Relaxed surfaces of Mn2Ga5 (P4/mbm)

Miller indices refer to the conventional cell with roughly a = 8.8 Å, c = 2.7 Å. A slab's termination, or an adsorbate's site, needn't be the most stable one. Unless it was free, the lattice is the bulk crystal's, which may come from another functional.

A (210) slab (30 Ga and 12 Mn atoms, net moment 37 μB), relaxed in r2SCAN with the first 17 atoms held:
42
Lattice="2.6963 0 0 0 19.6365 0 0 0 25.7774" pbc="T T F"
Ga 0 2.557 10.725
Ga 0 5.24 10.783
Ga 0 11.691 11.067
Ga 0 0 11.376
Ga 0 7.946 11.685
Ga 0 14.397 11.969
Ga 0 17.08 12.027
Mn 1.348 3.778 12.636
Ga 0 10.127 13.248
Mn 1.348 12.486 13.191
Ga 0 5.891 13.34
Ga 0 1.655 13.431
Mn 1.348 18.932 13.489
Mn 1.348 8.004 14.044
Ga 0 14.339 14.652
Ga 0 17.022 14.71
Ga 0 3.836 14.995
Ga 0 7.566 6.991
Ga 0 19.217 7.024
Ga 0 16.211 7.421
Ga 0 2.625 8.004
Ga 0 5.156 8.12
Ga 0 13.856 8.794
Mn 1.348 11.619 8.864
Ga 0 9.388 9.029
Mn 1.348 0.703 9.186
Ga 0 17.952 9.367
Mn 1.348 7.128 9.514
Mn 1.348 15.739 10.146
Ga 0 11.833 15.343
Ga 0 0.092 15.578
Ga 0 6.599 15.896
Ga 0 9.226 15.962
Mn 1.348 15.593 16.578
Mn 1.348 4.674 17.148
Mn 1.348 11.058 17.477
Ga 0 13.455 17.561
Ga 0 2.478 17.668
Ga 0 17.573 17.704
Mn 1.348 0.215 17.788
Ga 0 6.503 18.567
Ga 0 9.081 18.669

A (210) slab (60 Ga and 24 Mn atoms, net moment 74.7 μB), relaxed in r2SCAN:
84
Lattice="2.6963 0 0 0 39.273 0 0 0 26.0619" pbc="T T F"
Ga 0 34.897 6.664
Ga 0 4.236 7.097
Ga 0 23.817 7.1
Ga 0 10.548 7.738
Ga 0 30.006 7.706
Ga 0 13.119 7.804
Ga 0 32.531 7.842
Ga 0 2.041 8.586
Ga 0 17.105 8.631
Mn 1.348 19.35 8.566
Ga 0 21.616 8.574
Ga 0 36.802 8.617
Mn 1.348 39.044 8.588
Ga 0 6.361 8.651
Ga 0 25.929 8.674
Mn 1.348 8.629 8.945
Mn 1.348 28.182 8.987
Mn 1.348 14.937 9.228
Mn 1.348 34.543 9.225
Mn 1.348 4.166 9.795
Mn 1.348 23.726 9.797
Ga 0 10.405 10.432
Ga 0 29.993 10.434
Ga 0 13.019 10.485
Ga 0 32.627 10.495
Ga 0 19.393 10.782
Ga 0 39.13 10.797
Ga 0 7.728 11.012
Ga 0 27.313 11.038
Ga 0 15.897 11.323
Ga 0 35.545 11.3
Ga 0 2.538 11.437
Ga 0 22.087 11.431
Ga 0 5.217 11.873
Ga 0 24.781 11.865
Mn 1.348 11.617 12.37
Mn 1.348 31.226 12.399
Mn 1.348 0.792 12.88
Mn 1.348 20.35 12.877
Ga 0 13.746 13.031
Ga 0 18.012 12.999
Ga 0 33.382 13.031
Ga 0 37.693 12.986
Ga 0 9.479 13.062
Ga 0 29.071 13.076
Mn 1.348 7.141 13.185
Mn 1.348 26.7 13.182
Mn 1.348 15.874 13.692
Mn 1.348 35.538 13.663
Ga 0 2.71 14.196
Ga 0 22.274 14.189
Ga 0 5.404 14.631
Ga 0 24.953 14.625
Ga 0 11.594 14.739
Ga 0 31.219 14.762
Ga 0 0.178 15.024
Ga 0 19.763 15.05
Ga 0 8.098 15.28
Ga 0 27.634 15.265
Ga 0 14.472 15.577
Ga 0 17.086 15.63
Ga 0 34.137 15.567
Ga 0 36.771 15.628
Mn 1.348 3.765 16.265
Mn 1.348 23.325 16.267
Mn 1.348 12.554 16.834
Mn 1.348 32.221 16.837
Mn 1.348 18.863 17.117
Mn 1.348 38.582 17.075
Ga 0 1.562 17.388
Ga 0 10.386 17.431
Ga 0 21.13 17.411
Ga 0 29.962 17.444
Ga 0 5.875 17.487
Mn 1.348 8.142 17.496
Ga 0 25.45 17.475
Mn 1.348 27.72 17.474
Ga 0 34.233 18.22
Ga 0 14.372 18.257
Ga 0 16.943 18.324
Ga 0 36.758 18.356
Ga 0 3.675 18.962
Ga 0 23.255 18.965
Ga 0 31.867 19.398

A (100) slab (20 Ga and 8 Mn atoms, net moment 23 μB), relaxed in r2SCAN with the first 14 atoms held:
28
Lattice="2.6963 0 0 0 8.7817 0 0 0 30.8298" pbc="T T F"
Mn 1.348 2.816 11.531
Ga 0 0.561 11.769
Ga 0 4.952 12.534
Mn 1.348 7.207 12.772
Ga 0 2.578 13.786
Ga 0 0 14.347
Ga 0 6.204 14.908
Mn 1.348 1.575 15.922
Ga 0 3.83 16.16
Ga 0 8.221 16.925
Mn 1.348 5.966 17.163
Ga 0 1.813 18.177
Ga 0 4.391 18.738
Ga 0 6.969 19.299
Mn 1.348 1.643 7.227
Ga 0 3.973 7.159
Ga 0 8.135 7.578
Mn 1.348 5.997 8.367
Ga 0 1.695 9.457
Ga 0 4.324 9.88
Ga 0 7.036 10.435
Mn 1.348 2.793 20.287
Ga 0 0.58 20.707
Ga 0 4.879 21.344
Mn 1.348 7.21 21.584
Ga 0 2.549 22.711
Ga 0 8.728 23.369
Ga 0 5.928 23.768

A (310) slab (40 Ga and 16 Mn atoms, net moment 50.7 μB), relaxed in r2SCAN:
56
Lattice="2.6963 0 0 0 27.7702 0 0 0 25.3063" pbc="T T F"
Ga 0 23.262 6.798
Ga 0 16.43 7.368
Mn 1.348 18.657 7.7
Mn 1.348 14.243 7.949
Ga 0 20.905 7.99
Ga 0 9.38 8.132
Ga 0 1.639 8.193
Ga 0 6.746 8.273
Ga 0 12.027 8.344
Ga 0 25.217 8.544
Ga 0 4.097 8.888
Mn 1.348 27.395 9.211
Mn 1.348 22.877 9.455
Ga 0 18.384 9.91
Ga 0 15.135 10.003
Mn 1.348 10.495 10.244
Mn 1.348 5.874 10.491
Ga 0 8.201 10.627
Ga 0 20.995 10.844
Ga 0 1.232 10.89
Ga 0 12.618 11.033
Ga 0 26.17 11.09
Ga 0 3.848 11.54
Ga 0 23.569 11.687
Ga 0 16.8 11.999
Mn 1.348 19.118 12.117
Mn 1.348 14.55 12.278
Ga 0 10.212 12.551
Ga 0 6.45 12.755
Mn 1.348 2.112 13.028
Mn 1.348 25.314 13.189
Ga 0 27.632 13.307
Ga 0 20.863 13.619
Ga 0 12.814 13.766
Ga 0 18.263 14.216
Ga 0 4.045 14.273
Ga 0 15.43 14.416
Ga 0 23.437 14.463
Ga 0 8.462 14.679
Mn 1.348 10.788 14.816
Mn 1.348 6.167 15.062
Ga 0 1.527 15.303
Ga 0 26.048 15.396
Mn 1.348 21.556 15.851
Mn 1.348 17.038 16.095
Ga 0 12.565 16.419
Ga 0 19.215 16.763
Ga 0 4.635 16.962
Ga 0 9.916 17.033
Ga 0 15.023 17.113
Ga 0 7.282 17.174
Ga 0 23.527 17.316
Mn 1.348 2.42 17.358
Mn 1.348 25.776 17.606
Ga 0 0.232 17.939
Ga 0 21.17 18.509

A (110) slab (20 Ga and 8 Mn atoms, net moment 24.7 μB), relaxed in r2SCAN:
28
Lattice="2.6963 0 0 0 12.4192 0 0 0 24.9435" pbc="T T F"
Ga 0 7.888 6.824
Ga 0 10.741 6.824
Mn 1.348 3.105 7.218
Ga 0 0.88 7.714
Ga 0 5.329 7.714
Ga 0 9.314 9.068
Mn 1.348 7.035 9.346
Mn 1.348 11.594 9.346
Ga 0 3.105 9.451
Ga 0 0.903 10.854
Ga 0 5.307 10.854
Ga 0 7.917 11.484
Ga 0 10.712 11.484
Mn 1.348 3.105 11.691
Mn 1.348 9.314 13.252
Ga 0 1.707 13.459
Ga 0 4.502 13.459
Ga 0 7.112 14.089
Ga 0 11.516 14.089
Ga 0 9.314 15.492
Mn 1.348 0.825 15.598
Mn 1.348 5.384 15.598
Ga 0 3.105 15.876
Ga 0 7.09 17.23
Ga 0 11.539 17.23
Mn 1.348 9.314 17.725
Ga 0 1.678 18.12
Ga 0 4.531 18.12
